Relaxed structures: Fd-3m ScNi2(100) on P63mc AlN(10-10)

2 cells of ScNi2(100) on 3 of AlN(10-10), with [011] along [0001]; the film is strained by +2.8% and −3.8% in the plane and +0.7% along its normal. The learned potential PET-MAD placed the film on the substrate, for up to three pairs of terminations. DFT then relaxed up to 6 Å on each side of the interface, with the rest of the substrate held and the rest of the film rigid, and the same atoms of each slab alone.

The interface (42 Al, 42 N, 28 Ni and 14 Sc atoms), relaxed in r2SCAN+rVV10:
126
Lattice="0 4.9718 0 -9.3047 0 0 0 0 43.2" pbc="T T F"
N -6.205 3.088 6.806
N -3.103 3.088 6.806
N -0.002 3.088 6.806
Al -6.206 4.838 7.002
Al -3.104 4.838 7.002
Al -0.003 4.838 7.002
N -7.756 0.605 7.635
N -4.655 0.605 7.635
N -1.553 0.605 7.635
Al -7.755 2.504 7.572
Al -4.653 2.504 7.572
Al -1.552 2.504 7.572
N -7.755 3.065 9.445
N -4.654 3.065 9.445
N -1.552 3.065 9.445
Al -7.755 4.949 9.481
Al -4.654 4.949 9.481
Al -1.552 4.949 9.481
N -6.205 0.586 10.331
N -3.103 0.586 10.331
N -0.002 0.586 10.331
Al -6.204 2.49 10.328
Al -3.103 2.49 10.328
Al -0.001 2.49 10.328
N -6.203 3.066 12.126
N -3.102 3.066 12.126
N 0 3.066 12.126
Al -6.203 4.963 12.126
Al -3.102 4.963 12.126
Al 0 4.963 12.126
N -7.754 0.58 13.021
N -4.652 0.58 13.021
N -1.551 0.58 13.021
Al -7.754 2.478 13.021
Al -4.652 2.478 13.021
Al -1.551 2.478 13.021
N -7.754 3.066 14.812
N -4.652 3.066 14.812
N -1.551 3.066 14.812
Al -7.754 4.963 14.812
Al -4.652 4.963 14.812
Al -1.551 4.963 14.812
N -6.203 0.58 15.707
N -3.102 0.58 15.707
N 0 0.58 15.707
Al -6.203 2.478 15.707
Al -3.102 2.478 15.707
Al 0 2.478 15.707
N -6.203 3.066 17.498
N -3.102 3.066 17.498
N 0 3.066 17.498
Al -6.203 4.963 17.498
Al -3.102 4.963 17.498
Al 0 4.963 17.498
N -7.754 0.58 18.393
N -4.652 0.58 18.393
N -1.551 0.58 18.393
Al -7.754 2.478 18.393
Al -4.652 2.478 18.393
Al -1.551 2.478 18.393
N -7.753 3.062 20.198
N -4.653 3.062 20.197
N -1.55 3.064 20.193
Al -7.737 4.961 20.188
Al -4.669 4.96 20.187
Al -1.55 4.954 20.15
N -3.091 0.583 21.03
N -0.011 0.583 21.031
N -6.203 0.571 21.116
Al -6.203 2.471 21.112
Al -3.1 2.474 21.099
Al -0.001 2.475 21.099
Al -3.053 4.944 22.767
Al -0.049 4.945 22.769
N -6.202 3.067 22.907
N -3.091 3.064 22.91
N -0.01 3.064 22.912
Al -6.202 4.965 22.951
N -7.827 0.581 23.733
N -4.577 0.58 23.735
N -1.552 0.54 23.807
Al -7.739 2.492 23.858
Al -4.666 2.492 23.859
Al -1.551 2.474 23.931
Sc -8.995 0.262 25.407
Sc -3.396 0.268 25.403
Ni -0.446 2.748 26.333
Ni -7.333 2.824 26.307
Ni -5.068 2.823 26.31
Ni -2.651 2.754 26.328
Sc -6.196 0.319 27.042
Sc -1.546 0.29 27.595
Ni -8.495 1.538 27.993
Ni -3.899 1.54 27.994
Ni -8.512 4.024 28.008
Ni -3.884 4.026 28.007
Sc -6.198 2.792 28.869
Sc -1.545 2.778 28.957
Ni -7.351 0.3 29.73
Ni -5.045 0.302 29.73
Ni -2.74 0.302 29.813
Ni -0.351 0.301 29.813
Sc -8.496 2.785 30.656
Sc -3.899 2.786 30.655
Ni -6.198 1.542 31.486
Ni -1.545 1.542 31.486
Ni -6.198 4.028 31.483
Ni -1.545 4.028 31.483
Sc -8.523 0.301 32.314
Sc -3.87 0.301 32.314
Ni -7.35 2.787 33.193
Ni -5.04 2.787 33.189
Ni -2.698 2.787 33.193
Ni -0.388 2.787 33.189
Sc -6.195 0.301 34.097
Sc -1.542 0.301 34.097
Ni -8.521 1.548 34.848
Ni -3.869 1.548 34.848
Ni -8.523 4.025 34.847
Ni -3.87 4.025 34.847
Sc -6.192 2.785 35.864
Sc -1.539 2.785 35.864
Ni -7.322 0.3 36.437
Ni -5.055 0.301 36.445
Ni -2.669 0.3 36.437
Ni -0.403 0.301 36.445

The strained slab of Fd-3m ScNi2(100) alone (28 Ni and 14 Sc atoms), relaxed in r2SCAN+rVV10:
42
Lattice="0 4.9718 0 -9.3047 0 0 0 0 24" pbc="T T F"
Sc -3.868 0.133 6.554
Sc -8.521 0.43 6.555
Ni -2.661 2.748 7.357
Ni -7.314 2.793 7.357
Ni -5.076 2.753 7.356
Ni -0.424 2.796 7.356
Sc -6.195 0.286 8.348
Sc -1.543 0.284 8.348
Ni -3.87 1.495 8.99
Ni -8.522 1.553 9.014
Ni -8.521 4.046 8.992
Ni -3.868 3.989 9.016
Sc -6.195 2.772 9.907
Sc -1.543 2.77 9.907
Ni -7.367 0.293 10.769
Ni -5.023 0.28 10.769
Ni -2.715 0.28 10.769
Ni -0.371 0.292 10.769
Sc -8.521 2.777 11.656
Sc -3.869 2.768 11.657
Ni -6.195 1.528 12.481
Ni -1.543 1.528 12.481
Ni -6.195 4.014 12.479
Ni -1.543 4.014 12.479
Sc -8.52 0.287 13.309
Sc -3.868 0.287 13.309
Ni -7.347 2.773 14.189
Ni -5.037 2.773 14.185
Ni -2.695 2.773 14.189
Ni -0.385 2.773 14.185
Sc -6.192 0.287 15.093
Sc -1.54 0.287 15.093
Ni -8.518 1.534 15.843
Ni -3.866 1.534 15.843
Ni -8.52 4.011 15.842
Ni -3.868 4.011 15.842
Sc -6.189 2.771 16.859
Sc -1.536 2.771 16.859
Ni -7.319 0.286 17.433
Ni -5.052 0.287 17.44
Ni -2.667 0.286 17.433
Ni -0.4 0.287 17.44

The interface (42 Al, 42 N, 28 Ni and 14 Sc atoms), relaxed in r2SCAN+rVV10:
126
Lattice="0 4.9718 0 -9.3047 0 0 0 0 43.2" pbc="T T F"
N -6.205 3.088 6.814
N -3.103 3.088 6.814
N -0.002 3.088 6.814
Al -6.206 4.838 7.01
Al -3.104 4.838 7.01
Al -0.003 4.838 7.01
N -7.756 0.605 7.644
N -4.655 0.605 7.644
N -1.553 0.605 7.644
Al -7.755 2.504 7.58
Al -4.653 2.504 7.58
Al -1.552 2.504 7.58
N -7.755 3.065 9.454
N -4.654 3.065 9.454
N -1.552 3.065 9.454
Al -7.755 4.949 9.49
Al -4.654 4.949 9.49
Al -1.552 4.949 9.49
N -6.205 0.586 10.34
N -3.103 0.586 10.34
N -0.002 0.586 10.34
Al -6.204 2.49 10.336
Al -3.103 2.49 10.336
Al -0.001 2.49 10.336
N -6.203 3.066 12.134
N -3.102 3.066 12.134
N 0 3.066 12.134
Al -6.203 4.963 12.134
Al -3.102 4.963 12.134
Al 0 4.963 12.134
N -7.754 0.58 13.03
N -4.652 0.58 13.03
N -1.551 0.58 13.03
Al -7.754 2.478 13.03
Al -4.652 2.478 13.03
Al -1.551 2.478 13.03
N -7.754 3.066 14.82
N -4.652 3.066 14.82
N -1.551 3.066 14.82
Al -7.754 4.963 14.82
Al -4.652 4.963 14.82
Al -1.551 4.963 14.82
N -6.203 0.58 15.716
N -3.102 0.58 15.716
N 0 0.58 15.716
Al -6.203 2.478 15.716
Al -3.102 2.478 15.716
Al 0 2.478 15.716
N -6.203 3.066 17.506
N -3.102 3.066 17.506
N 0 3.066 17.506
Al -6.203 4.963 17.506
Al -3.102 4.963 17.506
Al 0 4.963 17.506
N -7.754 0.58 18.402
N -4.652 0.58 18.402
N -1.551 0.58 18.402
Al -7.754 2.478 18.402
Al -4.652 2.478 18.402
Al -1.551 2.478 18.402
N -7.752 3.061 20.198
N -4.654 3.061 20.198
N -1.55 3.07 20.199
Al -7.757 4.956 20.183
Al -4.648 4.956 20.183
Al -1.551 4.968 20.2
N -9.294 0.586 21.081
N -6.203 0.566 21.063
N -3.112 0.586 21.081
Al -6.203 2.459 21.102
Al -3.101 2.482 21.104
Al 0.001 2.482 21.104
Al -6.203 4.905 22.814
Al -9.293 0.023 22.877
Al -3.112 0.023 22.877
N -6.202 3.027 22.901
N -9.299 3.087 22.899
N -3.105 3.087 22.9
N -1.55 0.655 23.689
N -7.692 0.568 23.793
N -4.713 0.568 23.793
Al -7.766 2.467 23.876
Al -4.639 2.468 23.876
Al -1.55 2.545 23.868
Ni -8.434 4.398 25.235
Ni -3.971 4.399 25.236
Sc -6.203 0.505 25.595
Sc -1.55 0.275 25.725
Ni -7.392 2.766 26.543
Ni -5.016 2.766 26.539
Ni -2.74 2.802 26.468
Ni -0.364 2.8 26.464
Sc -8.496 0.339 27.562
Sc -3.91 0.34 27.562
Ni -1.549 1.518 28.236
Ni -6.201 1.546 28.266
Ni -6.201 3.989 28.274
Ni -1.548 3.972 28.267
Sc -8.541 2.793 29.14
Sc -3.864 2.794 29.14
Ni -7.362 0.285 30.001
Ni -5.049 0.286 30.009
Ni -2.706 0.285 29.993
Ni -0.399 0.285 30
Sc -6.202 2.765 30.892
Sc -1.55 2.765 30.892
Ni -8.53 1.53 31.702
Ni -3.877 1.53 31.702
Ni -8.53 3.998 31.707
Ni -3.877 3.998 31.707
Sc -6.227 0.279 32.519
Sc -1.575 0.279 32.519
Ni -7.354 2.763 33.436
Ni -5.033 2.764 33.445
Ni -2.702 2.763 33.436
Ni -0.38 2.764 33.445
Sc -8.595 0.276 34.231
Sc -3.943 0.276 34.231
Ni -6.204 1.481 35.12
Ni -1.552 1.481 35.12
Ni -6.204 4.04 35.122
Ni -1.551 4.04 35.122
Sc -8.586 2.761 35.964
Sc -3.933 2.761 35.964
Ni -7.801 0.274 36.439
Ni -3.148 0.274 36.439

The strained slab of Fd-3m ScNi2(100) alone (28 Ni and 14 Sc atoms), relaxed in r2SCAN+rVV10:
42
Lattice="0 4.9718 0 -9.3047 0 0 0 0 25.6" pbc="T T F"
Ni -8.518 4.306 7.206
Ni -3.868 4.307 7.206
Sc -6.195 0.443 7.59
Sc -1.542 0.436 7.592
Ni -7.387 2.746 8.531
Ni -5.003 2.748 8.531
Ni -2.735 2.746 8.53
Ni -0.351 2.746 8.531
Sc -8.521 0.315 9.451
Sc -3.87 0.316 9.451
Ni -6.195 1.517 10.204
Ni -1.543 1.516 10.203
Ni -6.195 3.989 10.193
Ni -1.543 3.988 10.193
Sc -8.523 2.778 11.089
Sc -3.87 2.778 11.089
Ni -7.355 0.265 11.937
Ni -5.045 0.265 11.944
Ni -2.702 0.265 11.937
Ni -0.393 0.265 11.943
Sc -6.197 2.749 12.833
Sc -1.545 2.749 12.833
Ni -8.525 1.514 13.642
Ni -3.873 1.514 13.642
Ni -8.525 3.982 13.647
Ni -3.872 3.982 13.647
Sc -6.222 0.263 14.46
Sc -1.57 0.263 14.46
Ni -7.349 2.747 15.376
Ni -5.028 2.748 15.386
Ni -2.697 2.747 15.376
Ni -0.375 2.748 15.386
Sc -8.591 0.26 16.172
Sc -3.938 0.26 16.172
Ni -6.199 1.465 17.061
Ni -1.547 1.465 17.061
Ni -6.199 4.024 17.062
Ni -1.546 4.024 17.062
Sc -8.581 2.745 17.904
Sc -3.928 2.745 17.904
Ni -7.796 0.258 18.379
Ni -3.143 0.258 18.379

The interface (42 Al, 42 N, 28 Ni and 14 Sc atoms), relaxed in r2SCAN+rVV10:
126
Lattice="0 4.9718 0 -9.3047 0 0 0 0 43.2" pbc="T T F"
N -6.205 3.088 6.81
N -3.103 3.088 6.81
N -0.002 3.088 6.81
Al -6.206 4.838 7.006
Al -3.104 4.838 7.006
Al -0.003 4.838 7.006
N -7.756 0.605 7.639
N -4.655 0.605 7.639
N -1.553 0.605 7.639
Al -7.755 2.504 7.576
Al -4.653 2.504 7.576
Al -1.552 2.504 7.576
N -7.755 3.065 9.449
N -4.654 3.065 9.449
N -1.552 3.065 9.449
Al -7.755 4.949 9.485
Al -4.654 4.949 9.485
Al -1.552 4.949 9.485
N -6.205 0.586 10.336
N -3.103 0.586 10.336
N -0.002 0.586 10.336
Al -6.204 2.49 10.332
Al -3.103 2.49 10.332
Al -0.001 2.49 10.332
N -6.203 3.066 12.13
N -3.102 3.066 12.13
N 0 3.066 12.13
Al -6.203 4.963 12.13
Al -3.102 4.963 12.13
Al 0 4.963 12.13
N -7.754 0.58 13.026
N -4.652 0.58 13.026
N -1.551 0.58 13.026
Al -7.754 2.478 13.026
Al -4.652 2.478 13.026
Al -1.551 2.478 13.026
N -7.754 3.066 14.816
N -4.652 3.066 14.816
N -1.551 3.066 14.816
Al -7.754 4.963 14.816
Al -4.652 4.963 14.816
Al -1.551 4.963 14.816
N -6.203 0.58 15.711
N -3.102 0.58 15.711
N 0 0.58 15.711
Al -6.203 2.478 15.711
Al -3.102 2.478 15.711
Al 0 2.478 15.711
N -6.203 3.066 17.502
N -3.102 3.066 17.502
N 0 3.066 17.502
Al -6.203 4.963 17.502
Al -3.102 4.963 17.502
Al 0 4.963 17.502
N -7.754 0.58 18.398
N -4.652 0.58 18.398
N -1.551 0.58 18.398
Al -7.754 2.478 18.398
Al -4.652 2.478 18.398
Al -1.551 2.478 18.398
Al -7.774 0.009 20.184
Al -4.633 0.009 20.185
Al -1.551 0.018 20.226
N -7.77 3.087 20.173
N -4.637 3.087 20.173
N -1.551 3.086 20.201
N -6.203 0.614 21.012
Al -6.203 2.497 21.02
N -9.298 0.608 21.134
N -3.108 0.608 21.134
Al -9.302 2.505 21.094
Al -3.104 2.505 21.094
Al -6.203 0.026 22.772
N -6.203 3.127 22.768
N -9.285 3.133 22.893
N -3.121 3.133 22.893
Al -9.262 0.062 22.981
Al -3.144 0.062 22.982
Al -7.711 2.525 23.726
Al -4.696 2.525 23.726
N -7.649 0.645 23.794
N -4.758 0.645 23.794
N -1.551 0.658 23.828
Al -1.551 2.557 23.768
Sc -6.203 0.624 25.508
Sc -1.549 0.577 25.932
Ni -2.727 3.116 25.881
Ni -0.371 3.116 25.88
Ni -7.332 3.169 25.988
Ni -5.071 3.169 25.988
Ni -8.519 1.903 27.537
Ni -3.884 1.903 27.537
Ni -8.532 4.427 27.521
Ni -3.871 4.427 27.521
Sc -1.549 3.114 28.131
Sc -6.201 3.139 28.272
Ni -7.379 0.676 29.215
Ni -5.023 0.676 29.216
Ni -2.711 0.678 29.18
Ni -0.387 0.678 29.18
Sc -8.562 3.176 30.041
Sc -3.841 3.176 30.041
Ni -6.202 1.934 30.893
Ni -1.549 1.93 30.887
Ni -6.202 4.41 30.895
Ni -1.549 4.423 30.89
Sc -8.527 0.687 31.698
Sc -3.874 0.687 31.698
Ni -7.37 3.175 32.604
Ni -5.032 3.174 32.601
Ni -2.717 3.175 32.604
Ni -0.38 3.174 32.601
Sc -6.199 0.689 33.457
Sc -1.547 0.689 33.457
Ni -8.527 1.936 34.357
Ni -3.875 1.936 34.357
Ni -8.527 4.41 34.359
Ni -3.875 4.41 34.359
Sc -6.198 3.174 35.022
Sc -1.545 3.174 35.022
Ni -7.324 0.691 35.999
Ni -5.076 0.69 36.003
Ni -2.672 0.691 35.999
Ni -0.424 0.69 36.003
Sc -8.524 3.17 36.808
Sc -3.872 3.17 36.808

The strained slab of Fd-3m ScNi2(100) alone (28 Ni and 14 Sc atoms), relaxed in r2SCAN+rVV10:
42
Lattice="0 4.9718 0 -9.3047 0 0 0 0 24" pbc="T T F"
Ni -7.336 3.763 6.547
Ni -5.06 3.763 6.544
Ni -2.683 3.763 6.547
Ni -0.407 3.763 6.544
Sc -6.199 1.277 7.111
Sc -1.547 1.277 7.111
Ni -8.526 0.034 8.131
Ni -3.874 0.034 8.131
Ni -8.526 2.52 8.131
Ni -3.874 2.52 8.131
Sc -6.199 3.763 8.9
Sc -1.547 3.763 8.9
Ni -7.368 1.277 9.795
Ni -5.032 1.277 9.796
Ni -2.715 1.277 9.795
Ni -0.379 1.277 9.796
Sc -8.526 3.762 10.706
Sc -3.873 3.762 10.706
Ni -6.2 0.036 11.515
Ni -1.548 0.036 11.515
Ni -6.2 2.518 11.515
Ni -1.548 2.518 11.515
Sc -8.526 1.276 12.329
Sc -3.873 1.276 12.329
Ni -7.369 3.764 13.235
Ni -5.031 3.764 13.232
Ni -2.716 3.764 13.235
Ni -0.379 3.764 13.232
Sc -6.199 1.278 14.088
Sc -1.546 1.278 14.088
Ni -8.526 0.027 14.99
Ni -3.874 0.027 14.99
Ni -8.527 2.525 14.988
Ni -3.874 2.525 14.988
Sc -6.197 3.763 15.653
Sc -1.544 3.763 15.653
Ni -7.324 1.28 16.63
Ni -5.075 1.279 16.634
Ni -2.671 1.28 16.63
Ni -0.423 1.279 16.634
Sc -8.524 3.76 17.439
Sc -3.871 3.76 17.439
